Relaxed structures from a DFT study of CF adsorbed on a free monolayer of MoS2

They can include metastable forms and reference structures, such as a clean host or a free molecule. Learned potentials proposed many of the starting structures, and made any amorphous part.

A slab (CFMo16S32, net moment 1 μB), relaxed in r2SCAN+rVV10 with the first atom held:
50
Lattice="12.6927 0 0 -6.3464 10.9922 0 0 0 20" pbc="T T F"
S 1.587 0.916 5
S 4.77 0.915 5.002
S 7.938 0.92 5.008
S 11.111 0.92 5.008
S 0 3.667 5.003
S 3.176 3.669 5.021
S 6.358 3.666 5.002
S 9.524 3.667 5.005
S -1.581 6.416 5.005
S 1.59 6.421 5.003
S 4.766 6.422 5
S 7.937 6.416 5.005
S -3.169 9.164 5.005
S 0.006 9.164 5.005
S 3.178 9.164 5.008
S 6.35 9.165 5.005
Mo 0.007 1.837 6.563
Mo 3.175 1.813 6.553
Mo 6.35 1.837 6.562
Mo 9.524 1.837 6.563
Mo -1.583 4.582 6.56
Mo 1.571 4.596 6.567
Mo 4.783 4.598 6.553
Mo 7.94 4.583 6.56
Mo -3.169 7.332 6.559
Mo 0.006 7.334 6.56
Mo 3.178 7.33 6.563
Mo 6.351 7.335 6.56
Mo -4.757 10.079 6.56
Mo -1.58 10.079 6.56
Mo 1.591 10.08 6.563
Mo 4.765 10.08 6.562
S 1.588 0.914 8.12
S 4.767 0.915 8.119
S 7.938 0.92 8.117
S 11.112 0.92 8.118
S -0.003 3.668 8.123
S 3.15 3.684 8.087
S 6.357 3.669 8.119
S 9.525 3.668 8.118
S -1.583 6.417 8.116
S 1.587 6.423 8.123
S 4.768 6.422 8.121
S 7.939 6.417 8.115
S -3.169 9.162 8.115
S 0.005 9.164 8.118
S 3.178 9.163 8.118
S 6.352 9.164 8.117
C 2.762 3.906 9.886
F 3.73 3.346 10.598

A slab (CFMo16S32, net moment 1 μB), relaxed in r2SCAN+rVV10 with the first atom held:
50
Lattice="12.6927 0 0 -6.3464 10.9922 0 0 0 20" pbc="T T F"
S 1.587 0.916 5
S 4.755 0.917 5.004
S 7.922 0.916 5
S 11.101 0.915 5.021
S -0.003 3.673 5.002
S 3.168 3.666 5.004
S 6.342 3.666 5.005
S 9.513 3.673 5.002
S -1.592 6.414 5.008
S 1.581 6.415 5.005
S 4.755 6.415 5.005
S 7.928 6.415 5.005
S -3.179 9.162 5.008
S -0.005 9.162 5.008
S 3.165 9.158 5.003
S 6.345 9.158 5.003
Mo 0.017 1.843 6.552
Mo 3.17 1.833 6.56
Mo 6.339 1.833 6.56
Mo 9.493 1.843 6.552
Mo -1.592 4.581 6.562
Mo 1.582 4.584 6.56
Mo 4.755 4.582 6.559
Mo 7.928 4.584 6.56
Mo -3.179 7.33 6.563
Mo -0.004 7.33 6.562
Mo 3.166 7.33 6.56
Mo 6.343 7.33 6.56
Mo -4.767 10.079 6.562
Mo -1.592 10.079 6.562
Mo 1.583 10.079 6.562
Mo 4.755 10.054 6.567
S 1.588 0.918 8.12
S 4.755 0.919 8.117
S 7.921 0.918 8.12
S 11.102 0.886 8.087
S -0.001 3.671 8.118
S 3.17 3.667 8.115
S 6.34 3.667 8.115
S 9.511 3.67 8.119
S -1.592 6.414 8.117
S 1.582 6.414 8.118
S 4.755 6.412 8.116
S 7.927 6.414 8.118
S -3.179 9.162 8.118
S -0.004 9.162 8.118
S 3.164 9.155 8.123
S 6.345 9.156 8.123
C 11.102 0.441 9.885
F 11.111 1.561 10.596

A slab (CFMo16S32, net moment 1 μB), relaxed in r2SCAN+rVV10 with the first atom held:
50
Lattice="12.6927 0 0 -6.3464 10.9922 0 0 0 20" pbc="T T F"
S 1.587 0.916 5
S 4.761 0.916 5
S 7.934 0.915 5.003
S 11.106 0.916 5
S -0.003 3.66 4.998
S 3.177 3.66 4.998
S 6.347 3.663 5.003
S 9.521 3.663 5.003
S -1.591 6.41 4.995
S 1.587 6.409 5.016
S 4.766 6.409 4.995
S 7.934 6.41 5
S -3.172 9.159 5
S -0.001 9.166 4.997
S 3.175 9.166 4.997
S 6.347 9.159 5
Mo -0.021 7.336 6.548
Mo 3.195 7.336 6.547
Mo -0.001 1.831 6.555
Mo 3.176 1.831 6.555
Mo 6.346 1.831 6.558
Mo 9.521 1.831 6.558
Mo -1.584 4.581 6.558
Mo 1.587 4.555 6.562
Mo 4.758 4.58 6.558
Mo 7.934 4.58 6.558
Mo -3.175 7.326 6.555
Mo 6.349 7.326 6.555
Mo -4.759 10.075 6.554
Mo -1.586 10.078 6.555
Mo 1.587 10.074 6.557
Mo 4.761 10.077 6.555
S 1.587 0.913 8.111
S 4.76 0.915 8.113
S 7.933 0.915 8.112
S 11.107 0.915 8.113
S -0.003 3.657 8.118
S 3.178 3.657 8.118
S 6.346 3.664 8.113
S 9.521 3.664 8.113
S -1.592 6.412 8.116
S 1.587 6.38 8.082
S 4.767 6.412 8.115
S 7.934 6.412 8.112
S -3.174 9.16 8.11
S -0.003 9.164 8.114
S 3.177 9.164 8.114
S 6.349 9.16 8.11
C 1.588 5.93 9.881
F 1.589 7.047 10.594
